Relaxed surfaces of HgSiAl2Sb4 (I-42m)

Miller indices refer to the conventional cell with roughly a = 6.2 Å, c = 12.2 Å. A slab's termination, or an adsorbate's site, needn't be the most stable one. Unless it was free, the lattice is the bulk crystal's, which may come from another functional.

A (110) slab (6 Al, 3 Hg, 12 Sb and 3 Si atoms), relaxed in r2SCAN with the first 8 atoms held:
24
Lattice="7.5348 0 0 -2.3532 7.1579 0 0 0 25.4527" pbc="T T F"
Sb 3.84 2.675 11.558
Al 3.767 0 11.685
Al -1.177 3.579 11.685
Sb -1.104 6.254 11.812
Si 0 0 13.894
Sb -0.028 2.591 13.894
Hg 2.591 3.579 13.894
Sb 2.712 6.376 13.894
Sb -1.189 6.315 6.65
Sb 3.654 2.809 7.263
Al 3.297 0.162 7.812
Al 6.057 3.975 7.812
Hg -2.105 6.978 9.257
Sb 0.12 2.703 9.506
Si 2.558 3.603 9.474
Sb 2.651 6.199 9.506
Sb -1.093 6.245 15.953
Al -1.126 3.58 16.144
Al 1.429 7.109 16.144
Sb 3.889 2.639 16.243
Si 2.224 3.844 17.694
Hg 7.091 0.321 17.813
Sb 0 2.978 18.512
Sb 2.352 6.228 18.512

A (102) slab (10 Al, 5 Hg, 20 Sb and 5 Si atoms), relaxed in r2SCAN:
40
Lattice="6.2484 0 0 0 17.4692 0 0 0 23.161" pbc="T T F"
Sb 1.316 4.41 6.821
Sb 1.698 8.707 6.805
Sb 1.339 17.091 7.06
Sb 1.577 12.788 7.172
Hg 2.638 2.069 7.535
Al 2.703 6.43 7.743
Si 2.81 10.675 7.88
Al 2.78 15.052 7.94
Al 0.212 4.159 9.227
Sb 4.895 1.952 9.268
Hg 0.299 8.48 9.334
Si 0.116 17.286 9.313
Sb 4.778 6.274 9.414
Al 0.091 12.852 9.428
Sb 4.927 15.12 9.418
Sb 4.755 10.692 9.505
Al 3.286 1.972 11.401
Sb 1.792 4.196 11.449
Sb 1.558 17.364 11.487
Si 3.337 6.295 11.581
Hg 3.104 15.029 11.581
Sb 1.792 8.393 11.712
Sb 1.558 12.694 11.674
Al 3.286 10.617 11.76
Sb 4.755 1.898 13.656
Sb 4.778 6.315 13.747
Sb 4.927 14.939 13.743
Al 0.091 17.206 13.733
Hg 0.299 4.109 13.827
Si 0.116 12.773 13.848
Al 0.212 8.43 13.934
Sb 4.895 10.637 13.893
Al 2.78 15.006 15.221
Si 2.81 1.915 15.281
Al 2.703 6.16 15.419
Hg 2.638 10.52 15.626
Sb 1.577 17.271 15.989
Sb 1.339 12.968 16.101
Sb 1.316 8.18 16.34
Sb 1.698 3.883 16.356

A (001) slab (12 Al, 6 Hg, 24 Sb and 6 Si atoms), relaxed in r2SCAN with the first 24 atoms held:
48
Lattice="8.8365 0 0 0 8.8365 0 0 0 31.0481" pbc="T T F"
Sb 4.418 2.082 11.701
Sb 0 2.336 11.701
Sb 0 6.5 11.701
Sb 4.418 6.754 11.701
Hg 0 0 13.243
Si 4.418 0 13.243
Si 0 4.418 13.243
Hg 4.418 4.418 13.243
Sb 2.336 0 14.785
Sb 6.5 0 14.785
Sb 2.082 4.418 14.785
Sb 6.754 4.418 14.785
Al 2.209 2.209 16.295
Al 6.627 2.209 16.295
Al 2.209 6.627 16.295
Al 6.627 6.627 16.295
Sb 0 2.082 17.805
Sb 4.418 2.336 17.805
Sb 4.418 6.5 17.805
Sb 0 6.754 17.805
Si 0 0 19.347
Hg 4.418 0 19.347
Hg 0 4.418 19.347
Si 4.418 4.418 19.347
Si 0 0.239 6.84
Hg 0 2.722 7.377
Hg 4.418 0.75 7.861
Si 4.418 3.37 8.003
Sb 2.215 4.418 8.585
Sb 6.621 4.418 8.585
Sb 1.909 8.807 8.665
Sb 6.927 8.807 8.665
Al 2.193 2.175 10.19
Al 6.644 2.175 10.19
Al 2.205 6.616 10.179
Al 6.631 6.616 10.179
Sb 2.049 0.001 20.901
Sb 6.788 0.001 20.901
Sb 2.369 4.419 20.9
Sb 6.467 4.419 20.9
Al 2.212 2.209 22.431
Al 6.624 2.209 22.431
Al 2.22 6.63 22.431
Al 6.616 6.63 22.431
Sb 4.418 1.416 23.802
Sb 0 3.006 23.796
Sb 0 5.829 23.781
Sb 4.418 7.421 23.817

A (001) slab (12 Al, 6 Hg, 24 Sb and 6 Si atoms), relaxed in r2SCAN with the first 24 atoms held:
48
Lattice="8.8365 0 0 0 8.8365 0 0 0 31.0481" pbc="T T F"
Sb 4.418 2.082 11.701
Sb 0 2.336 11.701
Sb 0 6.5 11.701
Sb 4.418 6.754 11.701
Hg 0 0 13.243
Si 4.418 0 13.243
Si 0 4.418 13.243
Hg 4.418 4.418 13.243
Sb 2.336 0 14.785
Sb 6.5 0 14.785
Sb 2.082 4.418 14.785
Sb 6.754 4.418 14.785
Al 2.209 2.209 16.295
Al 6.627 2.209 16.295
Al 2.209 6.627 16.295
Al 6.627 6.627 16.295
Sb 0 2.082 17.805
Sb 4.418 2.336 17.805
Sb 4.418 6.5 17.805
Sb 0 6.754 17.805
Si 0 0 19.347
Hg 4.418 0 19.347
Hg 0 4.418 19.347
Si 4.418 4.418 19.347
Si 0 0.239 6.829
Hg 0 2.722 7.37
Hg 4.418 0.751 7.864
Si 4.418 3.369 8
Sb 2.213 4.418 8.581
Sb 6.623 4.418 8.581
Sb 1.903 8.806 8.664
Sb 6.933 8.806 8.664
Al 2.193 2.176 10.187
Al 6.643 2.176 10.187
Al 2.204 6.614 10.177
Al 6.632 6.614 10.177
Sb 2.372 4.421 20.894
Sb 6.465 4.421 20.894
Sb 2.051 8.834 20.916
Sb 6.786 8.834 20.916
Al 2.391 2.189 22.442
Al 6.446 2.189 22.442
Al 2.392 6.649 22.447
Al 6.445 6.649 22.447
Sb 0 3.049 23.551
Sb 0 5.791 23.557
Sb 4.418 1.464 24.06
Sb 4.418 7.374 24.066

A (103) slab (12 Al, 6 Hg, 24 Sb and 6 Si atoms), relaxed in r2SCAN with the first 18 atoms held:
48
Lattice="6.2484 0 0 0 22.3692 0 0 0 24.5091" pbc="T T F"
Si 3.124 9.279 10.55
Si 0 20.464 10.55
Sb 4.776 0.17 11.039
Sb 1.652 11.354 11.039
Al 0 2.378 11.402
Al 3.124 13.563 11.402
Sb 4.596 4.435 11.864
Sb 1.472 15.62 11.864
Hg 0 6.661 12.255
Hg 3.124 17.846 12.255
Sb 4.596 8.887 12.645
Sb 1.472 20.072 12.645
Al 0 10.945 13.107
Al 3.124 22.129 13.107
Sb 1.652 1.968 13.471
Sb 4.776 13.153 13.471
Si 3.124 4.043 13.959
Si 0 15.228 13.959
Sb 4.685 5.368 7.491
Sb 2.139 15.947 7.85
Sb 4.196 9.591 8.207
Sb 1.192 20.54 8.242
Si 5.336 3.044 8.365
Al 5.793 7.484 8.607
Al 2.69 18.369 8.786
Sb 4.288 14.309 9.106
Hg 2.699 0.262 9.192
Sb 1.5 2.872 9.18
Hg 5.785 11.595 9.203
Al 3.137 4.95 9.63
Al 0.065 16 9.645
Sb 1.677 7.178 10.088
Sb 4.933 18.29 10.123
Sb 1.809 6.217 14.386
Sb 4.802 17.329 14.421
Al 3.189 8.507 14.864
Al 0.012 19.557 14.879
Hg 5.823 1.876 15.317
Hg 2.661 12.912 15.306
Sb 4.624 21.635 15.33
Sb 1.164 10.198 15.403
Al 5.815 6.138 15.723
Al 2.668 17.023 15.902
Si 2.212 21.463 16.144
Sb 4.316 3.967 16.267
Sb 1.071 14.916 16.302
Sb 5.263 8.56 16.659
Sb 1.561 19.139 17.018

A (211) slab (8 Al, 4 Hg, 16 Sb and 4 Si atoms), relaxed in r2SCAN with the first 13 atoms held:
32
Lattice="7.5348 0 0 -0.2376 11.6103 0 0 0 24.7923" pbc="T T F"
Sb 1.012 11.558 10.326
Hg 2.353 6.619 10.545
Sb 7.269 7.533 10.921
Al 1.177 2.469 11.226
Sb 6.193 3.354 11.452
Si 7.297 9.929 11.907
Sb 4.827 10.652 12.204
Al 6.121 5.779 12.588
Sb 3.602 6.567 13.049
Hg 4.944 1.628 13.269
Sb 2.325 2.542 13.645
Al 3.53 9.088 13.95
Sb 1.012 9.973 14.176
Sb 5.887 5.032 7.501
Sb 4.379 1.043 7.892
Sb 3.191 8.458 8.417
Hg 6.858 0.285 8.486
Al 5.291 7.147 9.063
Si 4.856 3.306 9.16
Sb 2.346 3.83 9.268
Al 0.006 4.999 9.535
Al 3.553 10.716 9.786
Si 2.316 4.884 14.679
Sb 7.355 5.757 14.994
Al 1.687 0.745 15.411
Hg 6.601 8.588 15.63
Sb 6.475 1.332 15.692
Al 5.767 3.803 15.891
Si 4.225 0.153 16.142
Sb 4.118 9.195 16.588
Sb 3.416 4.363 17.028
Sb 2.755 1.615 17.753
